Relaxed point defects in AlIn9Sb2As8 (P-4)

Each is one defect in a periodic cell, named by the atoms that it adds and removes. Nearby atoms may have rearranged, and its site needn't be the most stable one. Unless it was free, the lattice is the bulk crystal's, which may come from another functional.

One As vacancy (Al3As23In27Sb6, charge +3), relaxed in r2SCAN+rVV10:
59
Lattice="9.6772 0 0 0 9.6772 0 0 0 18.3698" pbc="T T T"
In 3.802 7.708 0.038
As 7.829 0.817 1.329
As 1.797 8.744 1.432
As 3.853 2.878 1.486
As 5.859 6.784 1.467
Sb 9.65 4.894 1.566
In 4.488 5.033 2.737
In 9.02 2.541 2.814
In 2.744 0.985 2.946
In 6.921 8.658 2.964
In 1.032 6.919 3.174
Sb 4.876 0.071 4.489
As 2.96 5.865 4.644
As 0.93 1.802 4.709
As 8.79 7.932 4.66
In 2.01 3.832 5.996
Al 0.012 0.012 6.142
In 3.818 7.806 6.226
In 7.833 6.239 6.377
In 5.735 1.654 6.569
As 1.783 8.772 7.579
As 7.946 0.906 7.651
As 3.828 2.968 7.693
Sb 0.032 4.769 7.724
As 5.723 6.789 7.721
In 2.728 1.003 9.128
In 6.904 8.678 9.205
In 4.84 4.83 9.274
In 1.016 6.903 9.302
In 8.656 2.781 9.398
Sb 4.804 0.023 10.689
As 2.913 5.803 10.737
As 0.916 1.796 10.841
As 6.741 3.878 10.772
As 8.779 7.85 10.824
In 1.993 3.806 12.178
In 7.687 5.871 12.205
In 3.8 7.693 12.347
Al 0.003 9.658 12.258
In 5.861 1.976 12.375
As 7.88 0.894 13.676
As 1.796 8.752 13.687
As 3.865 2.916 13.783
Sb 0.007 4.822 13.825
As 5.788 6.757 13.778
In 2.758 0.994 15.188
In 6.906 8.667 15.188
In 4.817 4.841 15.283
In 8.689 2.739 15.368
In 1.018 6.889 15.374
As 6.758 3.861 16.773
As 2.92 5.798 16.84
Sb 4.834 9.673 16.756
As 0.907 1.763 16.911
As 8.769 7.853 16.873
In 1.949 3.792 18.218
In 7.692 5.844 18.168
Al 0.015 9.616 18.306
In 5.854 2.013 18.364

One As vacancy (Al3As23In27Sb6, charge -3), relaxed in r2SCAN+rVV10:
59
Lattice="9.6772 0 0 0 9.6772 0 0 0 18.3698" pbc="T T T"
Al 0.014 9.658 0.012
In 1.992 3.78 0.117
In 3.789 7.677 0.132
In 5.827 1.959 0.178
As 7.914 0.915 1.416
As 5.819 6.789 1.522
As 1.795 8.762 1.495
As 3.971 3.018 1.721
Sb 9.583 4.734 1.763
In 6.917 8.706 2.983
In 2.773 1.031 3.058
In 1.003 6.875 3.236
In 5.48 4.81 3.322
In 8.064 2.791 3.391
As 3.096 5.769 4.499
Sb 4.943 0.183 4.647
As 0.76 1.851 4.614
As 8.682 7.746 4.749
In 7.178 5.51 5.786
In 6.356 2.467 5.962
In 1.99 3.832 5.981
In 3.845 7.715 6.149
Al 9.673 9.651 6.084
As 3.991 2.893 7.468
Sb 9.523 4.893 7.488
As 1.814 8.754 7.522
As 7.901 0.88 7.557
As 5.774 6.769 7.695
In 2.807 1.047 8.966
In 4.76 4.805 9.107
In 6.919 8.676 9.071
In 8.742 2.789 9.179
In 0.934 6.874 9.165
Sb 4.825 0.011 10.64
As 6.752 3.864 10.641
As 2.858 5.786 10.671
As 0.945 1.779 10.759
As 8.762 7.861 10.804
In 1.977 3.786 12.146
In 7.655 5.842 12.137
Al 0.004 9.675 12.223
In 5.881 2.002 12.302
In 3.787 7.676 12.282
As 7.888 0.92 13.691
As 1.798 8.759 13.682
As 3.885 2.94 13.779
Sb 9.652 4.803 13.82
As 5.774 6.742 13.78
In 2.768 1.013 15.214
In 6.896 8.674 15.22
In 4.83 4.837 15.377
In 1.011 6.877 15.397
In 8.663 2.758 15.471
Sb 4.82 -0.001 16.804
As 6.749 3.867 16.911
As 2.879 5.767 16.903
As 8.78 7.868 16.906
As 0.947 1.804 16.966
In 7.749 5.886 18.359

One As vacancy (Al3As23In27Sb6, charge +1), relaxed in r2SCAN+rVV10:
59
Lattice="9.6772 0 0 0 9.6772 0 0 0 18.3698" pbc="T T T"
Al 0.003 0.033 0.039
In 1.998 3.794 0.034
In 5.846 1.992 0.105
In 3.802 7.635 0.136
As 7.857 0.97 1.489
As 1.796 8.761 1.46
As 5.851 6.722 1.567
As 3.96 2.982 1.665
Sb 9.623 4.813 1.68
In 2.739 1.031 2.959
In 6.935 8.675 2.955
In 1.02 6.908 3.177
In 8.502 2.811 3.331
In 5.057 4.85 3.266
Sb 4.837 0.021 4.511
As 2.988 5.819 4.619
As 0.86 1.793 4.694
As 8.728 7.791 4.694
In 7.488 5.642 5.8
In 5.981 2.094 6.013
In 1.991 3.813 6.037
Al 9.653 9.639 6.125
In 3.812 7.719 6.257
As 7.877 0.968 7.515
As 3.96 2.939 7.543
Sb 9.583 4.85 7.573
As 5.82 6.717 7.603
As 1.79 8.78 7.564
In 2.833 1.022 9.035
In 6.905 8.691 9.008
In 4.824 4.836 9.163
In 0.942 6.907 9.227
In 8.703 2.803 9.258
Sb 4.85 9.654 10.642
As 6.75 3.871 10.696
As 2.874 5.782 10.661
As 0.95 1.802 10.754
As 8.733 7.903 10.765
In 7.661 5.883 12.14
Al 0.013 0.008 12.217
In 1.988 3.799 12.16
In 5.892 1.977 12.325
In 3.774 7.669 12.301
As 7.904 0.915 13.695
As 1.791 8.762 13.691
As 3.88 2.903 13.775
Sb 9.667 4.862 13.816
As 5.771 6.752 13.774
In 2.782 0.986 15.234
In 6.901 8.672 15.208
In 4.828 4.826 15.325
In 8.698 2.781 15.42
In 0.992 6.919 15.431
As 6.758 3.868 16.85
Sb 4.838 9.642 16.839
As 2.892 5.77 16.886
As 0.946 1.813 16.968
As 8.748 7.907 16.958
In 7.72 5.861 18.286

One As vacancy (Al3As23In27Sb6, charge -1), relaxed in r2SCAN+rVV10:
59
Lattice="9.6772 0 0 0 9.6772 0 0 0 18.3698" pbc="T T T"
Al 9.673 0.029 0.027
In 3.783 7.675 0.099
In 5.84 2.033 0.191
In 1.983 3.807 0.211
As 7.91 1.012 1.482
As 5.815 6.758 1.5
As 1.793 8.778 1.454
As 4.034 3.085 1.814
Sb 9.503 4.707 1.85
In 6.924 8.703 2.885
In 2.803 1.024 2.987
In 0.968 6.92 3.168
In 5.216 5.07 3.465
In 8.304 2.651 3.624
Sb 4.837 9.595 4.536
As 2.923 5.816 4.587
As 0.924 1.783 4.686
As 8.726 7.894 4.673
In 7.271 5.788 5.573
In 6.233 2.025 5.759
In 2.005 3.803 6.036
Al 0.039 9.662 6.132
In 3.777 7.653 6.265
As 4.097 2.892 7.393
Sb 9.457 4.867 7.409
As 7.907 0.905 7.54
As 5.818 6.721 7.634
As 1.8 8.754 7.595
In 2.901 1.047 8.958
In 6.918 8.665 9.033
In 4.833 4.772 9.103
In 8.71 2.821 9.189
In 0.885 6.826 9.162
As 2.867 5.749 10.603
Sb 4.866 9.672 10.649
As 0.975 1.801 10.694
As 6.76 3.86 10.689
As 8.749 7.864 10.786
In 1.982 3.786 12.132
Al 0.028 0.008 12.189
In 7.633 5.869 12.163
In 5.899 1.985 12.341
In 3.755 7.66 12.254
As 7.928 0.915 13.697
As 1.799 8.766 13.687
As 3.877 2.926 13.775
Sb 9.664 4.837 13.808
As 5.733 6.758 13.788
In 2.779 1.01 15.242
In 6.891 8.682 15.222
In 4.793 4.834 15.37
In 0.984 6.903 15.42
In 8.704 2.777 15.452
Sb 4.844 0.029 16.849
As 6.747 3.865 16.858
As 2.843 5.75 16.934
As 0.969 1.845 17.007
As 8.75 7.882 16.955
In 7.739 5.832 18.333

One As vacancy (Al3As23In27Sb6, charge +2, atomic moments summing to 0.4 μB), relaxed in r2SCAN+rVV10:
59
Lattice="9.6772 0 0 0 9.6772 0 0 0 18.3698" pbc="T T T"
In 5.849 1.989 0.041
In 3.796 7.67 0.082
As 7.846 0.896 1.402
As 1.798 8.755 1.439
As 5.854 6.768 1.505
As 3.898 2.916 1.557
Sb 9.645 4.877 1.6
In 2.727 1.012 2.942
In 4.754 4.936 2.976
In 6.937 8.67 2.953
In 8.774 2.691 3.059
In 1.032 6.919 3.167
Sb 4.844 0.029 4.48
As 2.958 5.841 4.637
As 0.905 1.792 4.709
As 8.769 7.872 4.672
In 1.999 3.817 6.022
In 7.679 5.942 6.097
Al 9.676 9.659 6.138
In 3.813 7.761 6.238
In 5.822 1.821 6.344
As 7.925 0.934 7.593
As 3.881 2.963 7.644
As 1.793 8.778 7.575
Sb 9.667 4.805 7.673
As 5.767 6.766 7.669
In 2.78 1.011 9.091
In 6.912 8.683 9.107
In 4.834 4.848 9.226
In 8.682 2.79 9.338
In 0.984 6.913 9.269
As 6.745 3.873 10.732
As 2.894 5.795 10.706
Sb 4.831 9.672 10.666
As 0.934 1.797 10.806
As 8.758 7.877 10.797
In 1.991 3.803 12.173
In 7.675 5.874 12.17
Al 0.008 9.672 12.242
In 5.874 1.977 12.349
In 3.789 7.681 12.329
As 7.891 0.909 13.685
As 1.793 8.756 13.689
As 3.874 2.91 13.78
Sb 9.674 4.841 13.822
As 5.784 6.752 13.774
In 2.768 0.991 15.207
In 6.905 8.67 15.192
In 4.825 4.833 15.305
In 8.69 2.76 15.398
In 1.003 6.905 15.403
As 6.755 3.863 16.815
Sb 4.834 9.651 16.788
As 0.927 1.788 16.937
As 2.906 5.784 16.858
As 8.758 7.885 16.912
In 7.7 5.859 18.219
In 1.974 3.793 18.303
Al 0.01 9.666 18.354

One As vacancy (Al3As23In27Sb6, charge -2, atomic moments summing to 0.5 μB), relaxed in r2SCAN+rVV10:
59
Lattice="9.6772 0 0 0 9.6772 0 0 0 18.3698" pbc="T T T"
Al 0.007 0.003 0.016
In 3.785 7.679 0.109
In 5.838 2.001 0.184
In 1.99 3.793 0.166
As 7.913 0.96 1.446
As 5.818 6.782 1.505
As 1.796 8.771 1.474
As 4.008 3.05 1.771
Sb 9.545 4.725 1.805
In 6.92 8.705 2.938
In 2.796 1.022 3.023
In 0.984 6.902 3.2
In 5.331 4.954 3.396
In 8.201 2.718 3.509
As 3.004 5.794 4.544
Sb 4.896 0.056 4.604
As 0.847 1.812 4.649
As 8.703 7.814 4.715
In 7.232 5.643 5.669
In 6.295 2.253 5.853
In 1.998 3.812 6.01
Al 0.021 9.652 6.106
In 3.811 7.681 6.209
As 4.044 2.894 7.435
Sb 9.488 4.873 7.447
As 7.908 0.889 7.549
As 1.808 8.751 7.561
As 5.799 6.74 7.663
In 2.849 1.05 8.965
In 4.798 4.788 9.107
In 6.917 8.669 9.052
In 8.72 2.802 9.186
In 0.905 6.849 9.165
Sb 4.843 0.003 10.645
As 2.862 5.767 10.635
As 0.955 1.789 10.729
As 6.754 3.863 10.668
As 8.752 7.86 10.797
In 1.977 3.787 12.137
Al 0.013 0.002 12.207
In 7.641 5.854 12.156
In 5.889 1.992 12.322
In 3.769 7.667 12.268
As 7.907 0.919 13.695
As 1.798 8.763 13.685
As 3.879 2.934 13.774
Sb 9.659 4.819 13.816
As 5.751 6.753 13.786
In 2.773 1.013 15.224
In 6.894 8.68 15.222
In 4.809 4.836 15.37
In 0.998 6.891 15.407
In 8.685 2.767 15.463
Sb 4.833 0.02 16.825
As 6.747 3.868 16.882
As 2.861 5.759 16.917
As 8.765 7.874 16.929
As 0.959 1.825 16.987
In 7.742 5.859 18.343

One As vacancy (Al3As23In27Sb6, charge -4, atomic moments summing to 0.5 μB), relaxed in r2SCAN+rVV10:
59
Lattice="9.6772 0 0 0 9.6772 0 0 0 18.3698" pbc="T T T"
In 7.718 5.893 0.008
Al 9.674 9.662 0.023
In 1.977 3.773 0.086
In 5.841 1.96 0.19
In 3.815 7.67 0.161
As 7.928 0.948 1.451
As 1.796 8.762 1.485
As 5.806 6.741 1.591
As 3.94 3.007 1.676
Sb 9.594 4.75 1.734
In 2.791 1.022 3.049
In 6.918 8.715 2.989
In 1 6.887 3.236
In 5.445 4.687 3.397
In 8.114 2.868 3.462
As 3.083 5.774 4.496
As 0.814 1.88 4.62
Sb 4.933 0.159 4.654
As 8.727 7.833 4.744
In 7.309 5.507 5.674
In 6.263 2.519 5.914
In 2.011 3.848 5.998
Al 0.016 0.025 6.079
In 3.856 7.694 6.153
As 7.865 0.897 7.52
As 3.965 2.872 7.515
Sb 9.541 4.884 7.517
As 1.812 8.743 7.524
As 5.832 6.726 7.636
In 2.757 1.045 8.984
In 6.919 8.66 9.026
In 4.778 4.812 9.088
In 8.718 2.769 9.169
In 0.939 6.864 9.178
Sb 4.821 0 10.614
As 6.75 3.868 10.648
As 2.881 5.788 10.675
As 0.912 1.777 10.785
As 8.755 7.867 10.799
In 1.98 3.788 12.141
In 7.663 5.846 12.135
Al 9.665 9.668 12.236
In 5.866 1.99 12.282
In 3.795 7.683 12.283
As 7.867 0.913 13.687
As 1.793 8.755 13.683
As 3.881 2.927 13.778
Sb 9.657 4.806 13.823
As 5.78 6.743 13.779
In 2.762 1.003 15.223
In 6.891 8.671 15.229
In 4.826 4.836 15.369
In 1.012 6.879 15.41
In 8.646 2.754 15.459
Sb 4.825 9.676 16.813
As 0.922 1.796 16.949
As 6.742 3.872 16.906
As 2.89 5.777 16.903
As 8.769 7.864 16.914

One Sb vacancy (Al3As24In27Sb5, charge +3), relaxed in r2SCAN+rVV10:
59
Lattice="9.6772 0 0 0 9.6772 0 0 0 18.3698" pbc="T T T"
Al 9.674 9.673 0.026
In 5.816 1.987 0.086
In 3.854 7.686 0.086
As 7.878 0.974 1.414
As 1.795 8.7 1.417
As 3.817 2.911 1.556
As 5.855 6.765 1.556
In 2.771 0.946 2.969
In 4.836 4.839 3.025
In 6.898 8.732 2.969
In 8.532 2.487 3.427
In 1.141 7.194 3.436
Sb 4.837 0.002 4.566
As 6.736 3.923 4.594
As 2.934 5.749 4.596
As 0.975 1.781 4.711
As 8.694 7.897 4.713
In 1.973 3.812 6.115
In 7.699 5.862 6.112
In 5.86 1.996 6.244
In 3.812 7.681 6.241
Al -0.001 9.675 6.176
As 7.874 0.925 7.569
As 1.802 8.748 7.571
As 3.879 2.929 7.67
Sb 9.672 4.834 7.749
As 5.794 6.747 7.668
In 2.78 0.989 9.088
In 6.897 8.684 9.087
In 4.841 4.838 9.208
In 8.671 2.749 9.313
In 1.008 6.918 9.309
As 6.751 3.867 10.72
As 2.93 5.806 10.719
Sb 4.84 9.676 10.665
As 0.931 1.783 10.792
As 8.75 7.891 10.787
In 2.003 3.795 12.122
In 7.68 5.88 12.119
Al 0.003 9.673 12.222
In 5.862 1.984 12.321
In 3.822 7.687 12.321
As 7.883 0.916 13.66
As 1.8 8.751 13.661
As 3.868 2.912 13.769
Sb 0.001 4.837 13.765
As 5.815 6.758 13.768
In 2.774 0.975 15.16
In 6.907 8.694 15.16
In 8.679 2.786 15.319
In 4.843 4.835 15.25
In 1.005 6.883 15.322
As 6.758 3.828 16.821
As 2.926 5.84 16.82
Sb 4.839 9.674 16.773
As 0.866 1.752 16.887
As 8.814 7.913 16.889
In 2.263 3.63 17.973
In 7.412 6.039 17.977

One Sb vacancy (Al3As24In27Sb5, charge -3), relaxed in r2SCAN+rVV10:
59
Lattice="9.6772 0 0 0 9.6772 0 0 0 18.3698" pbc="T T T"
In 5.83 2.051 0.186
In 1.268 3.897 0.224
In 8.398 5.769 0.216
In 3.836 7.625 0.176
As 7.979 1.084 1.491
As 3.657 3 1.465
As 6.019 6.677 1.454
As 1.699 8.588 1.496
In 9.223 3.26 2.841
In 0.454 6.403 2.838
In 2.721 0.953 2.908
In 6.969 8.713 2.902
In 4.841 4.841 3.013
As 6.917 3.874 4.378
As 2.769 5.812 4.379
Sb 4.848 9.674 4.464
As 0.918 1.791 4.673
As 8.772 7.882 4.673
In 2.063 3.802 5.943
In 7.617 5.882 5.947
In 5.959 2.029 6.041
In 3.723 7.653 6.047
Al 0 0.002 6.095
As 7.878 0.925 7.546
As 1.798 8.749 7.547
As 3.952 2.918 7.586
Sb 0.003 4.84 7.605
As 5.729 6.759 7.591
In 2.799 1.009 9.028
In 6.881 8.666 9.035
In 8.699 2.798 9.249
In 4.839 4.837 9.165
In 0.978 6.88 9.254
As 6.77 3.895 10.718
As 2.907 5.778 10.716
Sb 4.838 9.676 10.665
As 0.941 1.798 10.787
As 8.734 7.872 10.793
In 1.982 3.798 12.227
In 7.686 5.873 12.237
Al 0 9.675 12.237
In 5.867 2.003 12.342
In 3.808 7.67 12.342
As 7.868 0.901 13.685
As 1.807 8.768 13.684
As 3.909 2.947 13.839
As 5.758 6.722 13.849
Sb 9.675 4.832 13.91
In 2.788 1.006 15.261
In 6.888 8.665 15.264
In 8.602 2.725 15.486
In 4.833 4.829 15.531
In 1.071 6.939 15.485
Sb 4.839 0 16.873
As 0.912 1.79 16.924
As 8.766 7.881 16.924
As 6.855 3.966 17.025
As 2.812 5.695 17.036
Al 0.001 9.674 18.359

One Sb vacancy (Al3As24In27Sb5, charge +1), relaxed in r2SCAN+rVV10:
59
Lattice="9.6772 0 0 0 9.6772 0 0 0 18.3698" pbc="T T T"
In 5.703 2.097 0.028
In 1.428 4.085 0.044
In 4.001 7.586 0.036
In 8.297 5.607 0.076
As 7.801 0.944 1.338
As 1.88 8.719 1.331
As 3.597 3.053 1.419
As 6.087 6.612 1.439
In 2.779 1.02 2.875
In 4.83 4.831 2.927
In 6.87 8.654 2.889
In 1.104 7.135 3.237
In 8.527 2.497 3.284
As 6.724 3.892 4.533
As 2.918 5.763 4.514
Sb 4.819 9.676 4.484
As 0.949 1.778 4.642
As 8.712 7.877 4.637
In 1.974 3.81 6.03
In 7.684 5.853 6.033
Al 9.675 9.662 6.11
In 5.869 1.965 6.185
In 3.775 7.691 6.164
As 7.879 0.905 7.546
As 3.88 2.93 7.624
As 5.773 6.742 7.613
As 1.788 8.756 7.552
Sb 9.668 4.83 7.695
In 2.777 1.003 9.075
In 6.891 8.66 9.069
In 4.837 4.838 9.196
In 8.676 2.751 9.293
In 0.998 6.903 9.293
Sb 4.84 -0.001 10.657
As 6.756 3.866 10.725
As 2.923 5.811 10.731
As 0.934 1.803 10.803
As 8.745 7.874 10.796
Al 0.004 0 12.234
In 1.996 3.816 12.198
In 7.697 5.861 12.189
In 5.868 1.973 12.35
In 3.815 7.708 12.354
As 7.876 0.869 13.691
As 1.813 8.818 13.694
As 3.903 2.941 13.815
As 5.792 6.742 13.806
Sb 0.009 4.846 13.867
In 2.751 1.062 15.26
In 6.943 8.623 15.252
In 8.627 2.73 15.393
In 4.857 4.843 15.39
In 1.06 6.963 15.4
Sb 4.849 0.001 16.775
As 6.835 3.931 16.911
As 2.873 5.767 16.896
As 0.876 1.867 16.967
As 8.808 7.823 16.971
Al 0.007 0.004 18.322

One Sb vacancy (Al3As24In27Sb5, charge -1), relaxed in r2SCAN+rVV10:
59
Lattice="9.6772 0 0 0 9.6772 0 0 0 18.3698" pbc="T T T"
In 5.873 2.02 0.1
In 3.811 7.656 0.098
In 8.148 6.011 0.43
In 1.525 3.681 0.453
As 7.899 0.903 1.401
As 1.784 8.77 1.396
As 3.84 2.919 1.547
As 5.842 6.756 1.55
In 0.565 6.74 2.64
In 9.118 2.924 2.663
In 2.801 0.959 2.984
In 6.893 8.707 2.989
In 4.842 4.834 3.069
As 6.99 3.864 4.304
As 2.692 5.795 4.304
As 0.913 1.814 4.62
As 8.783 7.838 4.616
Sb 4.844 9.67 4.58
In 2.012 3.83 5.945
In 7.671 5.83 5.941
Al 0.005 9.67 6.048
In 6.014 2.063 6.054
In 3.668 7.6 6.05
As 7.907 0.915 7.53
As 3.954 2.945 7.536
As 5.733 6.719 7.53
As 1.781 8.751 7.531
Sb 0.002 4.835 7.653
In 2.823 1.011 9.004
In 6.852 8.657 8.999
In 4.839 4.836 9.156
In 8.717 2.768 9.279
In 0.958 6.904 9.278
As 6.76 3.87 10.709
As 2.915 5.802 10.706
Sb 4.84 9.674 10.671
As 0.98 1.782 10.793
As 8.694 7.889 10.791
In 2.018 3.806 12.206
In 7.646 5.87 12.209
Al 9.672 9.675 12.25
In 5.873 1.996 12.363
In 3.788 7.681 12.36
As 7.885 0.922 13.731
As 1.783 8.757 13.733
Sb 9.672 4.839 13.838
As 3.932 2.985 13.875
As 5.729 6.695 13.874
In 2.773 1.039 15.241
In 6.89 8.642 15.231
In 8.616 2.812 15.481
In 1.052 6.865 15.482
In 4.834 4.839 15.622
Sb 4.837 0.002 16.81
As 0.904 1.859 16.94
As 8.765 7.839 16.929
As 6.934 4.041 17.127
As 2.738 5.639 17.131
Al 0.001 0.004 18.279

One Sb vacancy (Al3As24In27Sb5, charge -2, atomic moments summing to 0.5 μB), relaxed in r2SCAN+rVV10:
59
Lattice="9.6772 0 0 0 9.6772 0 0 0 18.3698" pbc="T T T"
In 5.844 2.032 0.139
In 3.83 7.646 0.134
In 8.29 5.879 0.338
In 1.384 3.8 0.352
As 7.925 0.979 1.442
As 1.753 8.696 1.442
As 3.74 2.966 1.499
As 5.939 6.713 1.493
In 9.154 3.053 2.74
In 0.529 6.613 2.729
In 2.767 0.967 2.948
In 6.92 8.702 2.948
In 4.843 4.84 3.034
As 6.954 3.869 4.337
As 2.731 5.8 4.339
Sb 4.843 9.671 4.524
As 8.771 7.864 4.648
As 0.918 1.798 4.652
In 2.032 3.816 5.945
In 7.65 5.852 5.944
In 5.988 2.046 6.047
In 3.695 7.622 6.05
Al 0.003 9.672 6.077
As 7.892 0.92 7.54
As 1.79 8.747 7.542
As 3.952 2.931 7.558
Sb 0.001 4.835 7.637
As 5.733 6.735 7.558
In 2.812 1.01 9.015
In 6.864 8.659 9.016
In 4.838 4.834 9.158
In 8.707 2.778 9.269
In 0.967 6.893 9.271
As 6.764 3.882 10.714
As 2.913 5.79 10.711
Sb 4.84 9.676 10.668
As 0.964 1.79 10.791
As 8.711 7.881 10.793
In 2.003 3.803 12.217
In 7.664 5.872 12.223
Al 9.675 9.676 12.243
In 5.87 2 12.352
In 3.8 7.676 12.351
As 7.878 0.913 13.706
As 1.795 8.762 13.707
As 3.921 2.968 13.858
Sb 9.673 4.836 13.871
As 5.744 6.709 13.863
In 2.777 1.025 15.249
In 6.895 8.653 15.245
In 8.61 2.771 15.482
In 1.061 6.902 15.484
In 4.833 4.835 15.583
Sb 4.839 0.001 16.833
As 0.905 1.828 16.934
As 8.768 7.859 16.929
As 6.897 4.001 17.079
As 2.773 5.671 17.087
Al -0.001 0.002 18.317

One Sb vacancy (Al3As24In27Sb5, charge -4, atomic moments summing to 0.5 μB), relaxed in r2SCAN+rVV10:
59
Lattice="9.6772 0 0 0 9.6772 0 0 0 18.3698" pbc="T T T"
In 5.858 2.037 0.186
In 3.816 7.635 0.176
In 1.325 3.999 0.3
In 8.352 5.667 0.3
As 7.968 1.021 1.488
As 3.706 3.009 1.464
As 5.973 6.661 1.452
As 1.715 8.649 1.487
In 9.118 3.298 2.756
In 0.558 6.374 2.757
In 2.717 0.994 2.901
In 6.962 8.671 2.894
In 4.844 4.837 3.037
As 6.898 3.871 4.423
As 2.792 5.809 4.419
Sb 4.843 9.675 4.458
As 0.867 1.816 4.63
As 8.815 7.857 4.629
In 2.04 3.785 5.933
In 7.638 5.898 5.939
Al 0 0 6.058
In 5.935 2.026 6.056
In 3.745 7.65 6.06
As 7.881 0.915 7.535
As 1.796 8.755 7.534
As 3.925 2.912 7.598
Sb 0.002 4.84 7.615
As 5.756 6.765 7.604
In 2.784 1.005 9.036
In 6.893 8.671 9.047
In 8.685 2.791 9.239
In 4.838 4.837 9.157
In 0.988 6.888 9.246
Sb 4.836 0.002 10.667
As 6.762 3.887 10.718
As 2.914 5.784 10.717
As 0.926 1.797 10.784
As 8.748 7.873 10.796
Al 9.676 0 12.243
In 1.98 3.795 12.218
In 7.687 5.873 12.227
In 5.865 2 12.355
In 3.809 7.674 12.353
As 7.874 0.901 13.691
As 1.802 8.775 13.689
As 3.895 2.941 13.834
As 5.773 6.731 13.842
Sb 9.675 4.831 13.899
In 2.77 1.012 15.288
In 6.91 8.659 15.289
In 8.621 2.726 15.496
In 4.833 4.832 15.509
In 1.051 6.944 15.487
Sb 4.842 -0.001 16.871
As 0.923 1.839 16.969
As 6.839 3.955 16.993
As 2.829 5.715 16.993
As 8.755 7.83 16.968
Al 0.001 9.673 18.346

One Al vacancy (Al2As24In27Sb6, charge -3), loosely relaxed in r2SCAN+rVV10:
59
Lattice="9.6772 0 0 0 9.6772 0 0 0 18.3698" pbc="T T T"
In 5.936 1.924 0.182
In 3.739 7.749 0.183
As 8.099 0.84 1.252
As 1.582 8.841 1.255
As 3.85 2.912 1.502
As 5.828 6.764 1.502
Sb -0.001 4.838 1.554
In 2.723 0.904 2.846
In 6.959 8.773 2.841
In 8.618 2.695 3.033
In 4.838 4.839 3
In 1.058 6.984 3.034
Sb 4.844 0.002 4.478
As 0.906 1.786 4.623
As 6.764 3.877 4.558
As 2.915 5.8 4.559
As 8.773 7.892 4.624
In 1.981 3.784 5.973
In 7.695 5.895 5.972
Al 0 0.001 6.077
In 5.859 1.991 6.157
In 3.823 7.688 6.155
As 7.877 0.916 7.547
As 1.804 8.762 7.544
As 3.868 2.925 7.638
As 5.811 6.753 7.64
Sb -0.001 4.838 7.667
In 2.776 0.998 9.087
In 6.904 8.679 9.088
In 4.838 4.839 9.184
In 8.678 2.769 9.274
In 1.002 6.908 9.271
As 6.752 3.862 10.725
As 2.925 5.814 10.726
Sb 4.839 9.676 10.693
As 0.919 1.793 10.808
As 8.762 7.878 10.807
In 1.992 3.812 12.197
In 7.686 5.862 12.198
Al 0 9.674 12.283
In 5.894 1.975 12.394
In 3.783 7.7 12.395
As 7.892 0.893 13.737
As 1.785 8.778 13.739
As 3.877 2.914 13.8
As 5.8 6.759 13.801
Sb 0.001 4.836 13.859
In 2.693 1.068 15.33
In 6.984 8.605 15.331
In 4.838 4.836 15.363
In 8.773 2.722 15.507
In 0.907 6.947 15.509
Sb 4.839 9.675 16.795
As 6.76 3.833 16.86
As 2.919 5.837 16.864
As 0.838 1.591 17.104
As 8.839 8.074 17.1
In 1.94 3.741 18.179
In 7.732 5.929 18.177

One Al vacancy (Al2As24In27Sb6, charge -2, atomic moments summing to 0.6 μB), relaxed in r2SCAN+rVV10:
59
Lattice="9.6772 0 0 0 9.6772 0 0 0 18.3698" pbc="T T T"
In 5.911 1.941 0.204
In 3.76 7.74 0.206
As 8.064 0.857 1.253
As 1.607 8.816 1.261
As 3.828 2.907 1.519
As 5.841 6.765 1.522
Sb 9.673 4.838 1.578
In 2.719 0.884 2.878
In 6.958 8.788 2.874
In 4.835 4.835 3.029
In 8.595 2.684 3.064
In 1.079 6.986 3.07
Sb 4.844 0.004 4.507
As 0.899 1.786 4.628
As 6.759 3.88 4.58
As 2.919 5.792 4.584
As 8.775 7.89 4.628
In 1.978 3.777 5.991
In 7.697 5.896 5.989
Al 0 9.675 6.084
In 5.863 1.985 6.184
In 3.821 7.691 6.179
As 7.884 0.911 7.554
As 3.869 2.921 7.646
As 5.812 6.757 7.648
As 1.801 8.767 7.55
Sb 9.675 4.836 7.678
In 2.774 0.999 9.087
In 6.91 8.676 9.09
In 4.84 4.838 9.177
In 8.677 2.768 9.274
In 1.005 6.907 9.267
As 6.756 3.869 10.714
As 2.928 5.811 10.713
Sb 4.841 9.676 10.679
As 0.919 1.795 10.802
As 8.77 7.88 10.801
In 1.993 3.811 12.174
In 7.69 5.867 12.177
Al 0.002 9.676 12.27
In 5.887 1.982 12.366
In 3.794 7.695 12.368
As 7.888 0.908 13.712
As 1.795 8.767 13.714
As 3.882 2.923 13.782
Sb 0.002 4.839 13.837
As 5.8 6.756 13.783
In 2.705 1.058 15.291
In 4.837 4.841 15.346
In 6.97 8.625 15.29
In 8.757 2.73 15.48
In 0.927 6.946 15.48
Sb 4.838 -0.001 16.789
As 6.748 3.823 16.844
As 2.927 5.85 16.851
As 0.861 1.646 17.048
As 8.812 8.014 17.043
In 1.947 3.773 18.215
In 7.719 5.897 18.219
